Relaxed point defects in Hf2AgN (P63/mmc)

Each is one defect in a periodic cell, named by the atoms that it adds and removes. Nearby atoms may have rearranged, and its site needn't be the most stable one. Unless it was free, the lattice is the bulk crystal's, which may come from another functional.

One N vacancy (Ag18Hf36N17), relaxed in r2SCAN:
71
Lattice="-9.644 0 0 4.822 -8.352 0 0 0 14.3543" pbc="T T T"
N 0 -5.568 0
N -3.202 -5.547 0
N 3.202 -5.547 0
N -4.822 -2.784 0
N -1.62 -2.805 0
N 1.62 -2.805 0
N -6.405 0 0
N -3.239 0 0
Hf -1.621 -6.504 1.23
Hf 1.621 -6.504 1.23
Hf -6.431 -3.713 1.243
Hf -3.213 -3.713 1.243
Hf 0 -3.696 1.23
Hf -4.822 -0.926 1.243
Hf -4.822 -6.468 1.258
Hf -8.013 -0.942 1.258
Hf -1.631 -0.942 1.258
Ag -3.221 -7.428 3.59
Ag 0 -7.434 3.578
Ag 3.221 -7.428 3.59
Ag -4.822 -4.632 3.597
Ag -1.616 -4.635 3.578
Ag 1.616 -4.635 3.578
Ag -6.422 -1.86 3.597
Ag -3.222 -1.86 3.597
Ag 0 -1.849 3.59
Hf -4.822 -6.495 5.932
Hf -1.607 -6.496 5.921
Hf 1.607 -6.496 5.921
Hf -6.427 -3.711 5.935
Hf -3.217 -3.711 5.935
Hf 0 -3.712 5.921
Hf -8.036 -0.928 5.932
Hf -4.822 -0.931 5.935
Hf -1.608 -0.928 5.932
N -3.215 -5.569 7.177
N 0 -5.568 7.168
N 3.215 -5.569 7.177
N -4.822 -2.784 7.186
N -1.607 -2.783 7.177
N 1.607 -2.783 7.177
N -6.43 0 7.177
N -3.214 0 7.177
N 0 0 7.177
Hf -3.214 -7.424 8.422
Hf 0 -7.421 8.419
Hf 3.214 -7.424 8.422
Hf -4.822 -4.64 8.434
Hf -1.605 -4.641 8.419
Hf 1.605 -4.641 8.419
Hf -6.43 -1.856 8.434
Hf -3.215 -1.856 8.434
Hf 0 -1.857 8.422
Ag -4.822 -6.503 10.764
Ag -1.6 -6.492 10.758
Ag 1.6 -6.492 10.758
Ag -6.438 -3.717 10.777
Ag -3.206 -3.717 10.777
Ag 0 -3.72 10.758
Ag -8.043 -0.924 10.764
Ag -4.822 -0.918 10.777
Ag -1.601 -0.924 10.764
Hf -3.191 -7.41 13.096
Hf 0 -7.426 13.112
Hf 3.191 -7.41 13.096
Hf -4.822 -4.656 13.125
Hf -1.609 -4.639 13.112
Hf 1.609 -4.639 13.112
Hf 0 -1.884 13.096
Hf -6.443 -1.848 13.125
Hf -3.201 -1.848 13.125
